Relaxed structures: P42/mnm TiO2(100) on C2/c YNbO4(010)

4 cells of TiO2(100) on 2 of YNbO4(010), with [011] along [101]; the film is strained by +1.9% and −3.3% in the plane and +1.1% along its normal. The learned potential PET-MAD placed the film on the substrate, for up to three pairs of terminations. DFT then relaxed up to 6 Å on each side of the interface, with the rest of the substrate held and the rest of the film rigid, and the same atoms of each slab alone.

The interface (16 Nb, 128 O, 32 Ti and 16 Y atoms), relaxed in r2SCAN+rVV10:
192
Lattice="0.4014 5.2699 0 -10.1459 0 0 0 0 53.76" pbc="T T F"
O -7.354 1.097 6.772
O -2.281 1.097 6.772
O -4.921 4.184 6.773
O 0.152 4.184 6.773
Nb -6.341 0.003 7.827
Nb -1.269 0.003 7.827
Y -8.677 2.636 7.762
Y -3.604 2.636 7.762
O -7.162 4.005 8.649
O -2.088 4.005 8.649
O -5.114 1.264 8.654
O -0.041 1.264 8.654
O -7.705 1.314 9.46
O -2.632 1.314 9.46
O -9.645 3.956 9.46
O -4.572 3.956 9.46
Nb -8.878 0.001 10.235
Nb -3.805 0.001 10.235
Y -6.139 2.635 10.484
Y -1.066 2.635 10.484
O -5.012 0.844 11.36
O 0.061 0.844 11.36
O -7.269 4.426 11.358
O -2.196 4.426 11.358
O -7.483 1.791 12.244
O -2.41 1.791 12.244
O -9.871 3.479 12.244
O -4.798 3.479 12.244
Y -6.341 0 13.142
Y -1.268 0 13.142
Nb -8.677 2.635 13.383
Nb -3.604 2.635 13.383
O -9.838 1.34 14.203
O -4.765 1.34 14.203
O -7.516 3.93 14.203
O -2.443 3.93 14.203
O -7.301 1.34 14.898
O -2.228 1.34 14.898
O -4.98 3.93 14.898
O 0.093 3.93 14.898
Nb -6.141 2.635 15.718
Nb -1.068 2.635 15.718
Y -8.878 0 15.959
Y -3.805 0 15.959
O -4.946 1.791 16.857
O 0.127 1.791 16.857
O -7.335 3.479 16.857
O -2.262 3.479 16.857
O -7.536 0.844 17.707
O -2.463 0.844 17.707
O -4.745 4.426 17.707
O 0.328 4.426 17.707
Y -8.677 2.635 18.605
Y -3.604 2.635 18.605
Nb -6.341 0 18.846
Nb -1.268 0 18.846
O -5.181 1.296 19.666
O -0.108 1.296 19.666
O -7.101 3.975 19.666
O -2.028 3.975 19.666
O -7.717 1.296 20.361
O -2.644 1.296 20.361
O -9.637 3.975 20.361
O -4.564 3.975 20.361
Nb -8.878 0 21.181
Nb -3.805 0 21.181
Y -6.141 2.635 21.422
Y -1.068 2.635 21.422
O -10.072 0.844 22.321
O -4.999 0.844 22.321
O -7.282 4.426 22.321
O -2.209 4.426 22.321
O -7.506 1.765 23.135
O 0.228 3.439 23.249
O -4.774 3.476 23.186
O -2.369 1.837 23.285
Y -6.329 0.003 24.049
Y -0.91 5.249 24.085
Nb -8.752 2.46 24.314
Nb -3.548 2.765 24.39
O -9.746 1.006 25.017
O -7.477 3.745 25.073
O -2.57 4.21 25.139
O -4.787 1.481 25.163
O -7.28 1.168 25.827
O -5.05 4.151 25.849
O -2.303 1.613 26.023
O 0.107 3.539 25.978
Nb -6.175 2.67 26.485
Y -8.454 5.037 26.748
Y -3.911 0.168 26.926
Nb -1.051 2.543 27.127
O -7.412 3.118 27.666
O -0.19 1.087 27.783
O -4.744 2.353 27.752
O -2.137 4.044 27.956
O -7.717 5.244 28.821
O 0.065 3.495 28.883
O -5.268 0.389 29.005
O -2.513 1.836 28.982
Ti -4.217 2.034 29.589
Ti -1.74 3.537 29.806
Ti -6.813 0.729 29.907
Ti -9.203 4.755 29.919
O -6.135 2.379 30.505
O -3.529 3.637 30.506
O -0.886 5.026 30.623
O -8.772 1.02 30.835
O -3.712 0.969 31.228
O -1.047 2.359 31.236
O -8.528 3.645 31.216
O -5.933 4.948 31.327
Ti -1.928 0.896 32.088
Ti -9.425 2.1 32.112
Ti -6.73 3.373 32.092
Ti -4.091 4.771 32.12
O -5.025 3.251 32.943
O -0.234 0.693 33.005
O -7.653 2.019 33.014
O -2.404 4.606 32.951
O -2.628 1.986 33.54
O -7.485 4.63 33.536
O -5.225 0.633 33.554
O 0.012 3.321 33.569
Ti -6.992 0.803 34.428
Ti -4.355 2.12 34.428
Ti -1.718 3.438 34.428
Ti -9.227 4.755 34.428
O -8.733 0.944 35.322
O -6.096 2.261 35.322
O -3.459 3.579 35.322
O -0.822 4.896 35.322
O -3.659 0.946 35.855
O -1.023 2.264 35.855
O -8.532 3.581 35.855
O -5.895 4.899 35.855
Ti -1.917 0.804 36.747
Ti -9.426 2.121 36.747
Ti -6.789 3.439 36.747
Ti -4.153 4.756 36.747
O -0.173 0.663 37.639
O -7.682 1.98 37.639
O -5.045 3.298 37.639
O -2.408 4.615 37.639
O -5.247 0.663 38.174
O -2.61 1.98 38.174
O 0.027 3.298 38.174
O -7.482 4.615 38.174
Ti -6.992 0.803 39.065
Ti -4.355 2.12 39.065
Ti -1.718 3.438 39.065
Ti -9.227 4.755 39.065
O -8.733 0.944 39.958
O -6.096 2.261 39.958
O -3.459 3.579 39.958
O -0.822 4.896 39.958
O -3.659 0.946 40.492
O -1.023 2.264 40.492
O -8.532 3.581 40.492
O -5.895 4.899 40.492
Ti -1.917 0.804 41.384
Ti -9.426 2.121 41.384
Ti -6.789 3.439 41.384
Ti -4.153 4.756 41.384
O -0.199 0.7 42.276
O -7.708 2.017 42.276
O -5.072 3.335 42.276
O -2.435 4.652 42.276
O -5.263 0.699 42.84
O -2.627 2.016 42.84
O 0.01 3.334 42.84
O -7.499 4.651 42.84
Ti -6.954 0.787 43.72
Ti -4.317 2.104 43.72
Ti -1.68 3.422 43.72
Ti -9.19 4.739 43.72
O -8.782 1.051 44.573
O -6.145 2.368 44.573
O -3.508 3.686 44.573
O -0.871 5.003 44.573
O -3.792 1.134 45.211
O -1.155 2.451 45.211
O -8.664 3.769 45.211
O -6.027 5.086 45.211
Ti -1.851 0.747 45.977
Ti -9.36 2.064 45.977
Ti -6.723 3.382 45.977
Ti -4.087 4.699 45.977
O -0.328 0.934 46.948
O -7.837 2.252 46.948
O -5.2 3.569 46.948
O -2.563 4.887 46.948

The strained slab of P42/mnm TiO2(100) alone (64 O and 32 Ti atoms), relaxed in r2SCAN+rVV10:
96
Lattice="0.4014 5.2699 0 -10.1459 0 0 0 0 32" pbc="T T F"
O -5.405 0.9 6.959
O -2.768 2.218 6.959
O -0.132 3.535 6.959
O -7.641 4.853 6.959
Ti -6.935 0.715 7.926
Ti -4.298 2.033 7.926
Ti -1.661 3.35 7.926
Ti -9.17 4.668 7.926
O -8.863 1.095 8.702
O -6.226 2.412 8.702
O -3.589 3.73 8.702
O -0.952 5.047 8.702
O -3.717 1.02 9.34
O -1.08 2.338 9.34
O -8.589 3.655 9.34
O -5.953 4.973 9.34
Ti -1.891 0.76 10.185
Ti -9.4 2.077 10.185
Ti -6.764 3.395 10.185
Ti -4.127 4.712 10.185
O -0.195 0.661 11.068
O -7.704 1.978 11.068
O -5.067 3.296 11.068
O -2.43 4.613 11.068
O -5.274 0.66 11.635
O -2.637 1.978 11.635
O 0 3.295 11.635
O -7.509 4.613 11.635
Ti -7 0.773 12.522
Ti -4.363 2.09 12.522
Ti -1.726 3.408 12.522
Ti -9.235 4.725 12.522
O -8.741 0.914 13.416
O -6.104 2.232 13.416
O -3.467 3.549 13.416
O -0.83 4.867 13.416
O -3.667 0.916 13.949
O -1.031 2.234 13.949
O -8.54 3.551 13.949
O -5.903 4.869 13.949
Ti -1.925 0.774 14.841
Ti -9.434 2.091 14.841
Ti -6.798 3.409 14.841
Ti -4.161 4.726 14.841
O -0.181 0.633 15.733
O -7.69 1.951 15.733
O -5.053 3.268 15.733
O -2.417 4.586 15.733
O -5.255 0.633 16.268
O -2.618 1.95 16.268
O 0.019 3.268 16.268
O -7.49 4.585 16.268
Ti -7 0.773 17.159
Ti -4.363 2.09 17.159
Ti -1.726 3.408 17.159
Ti -9.235 4.725 17.159
O -8.741 0.914 18.052
O -6.104 2.232 18.052
O -3.467 3.549 18.052
O -0.83 4.867 18.052
O -3.667 0.916 18.586
O -1.031 2.234 18.586
O -8.54 3.551 18.586
O -5.903 4.869 18.586
Ti -1.925 0.774 19.478
Ti -9.434 2.091 19.478
Ti -6.798 3.409 19.478
Ti -4.161 4.726 19.478
O -0.207 0.67 20.369
O -7.716 1.988 20.369
O -5.08 3.305 20.369
O -2.443 4.623 20.369
O -5.271 0.669 20.934
O -2.635 1.986 20.934
O 0.002 3.304 20.934
O -7.507 4.621 20.934
Ti -6.962 0.757 21.814
Ti -4.325 2.074 21.814
Ti -1.688 3.392 21.814
Ti -9.198 4.709 21.814
O -8.79 1.021 22.666
O -6.153 2.338 22.666
O -3.516 3.656 22.666
O -0.879 4.973 22.666
O -3.8 1.104 23.305
O -1.163 2.422 23.305
O -8.672 3.739 23.305
O -6.035 5.057 23.305
Ti -1.859 0.717 24.071
Ti -9.368 2.034 24.071
Ti -6.732 3.352 24.071
Ti -4.095 4.669 24.071
O -0.336 0.905 25.042
O -7.845 2.222 25.042
O -5.208 3.539 25.042
O -2.571 4.857 25.042
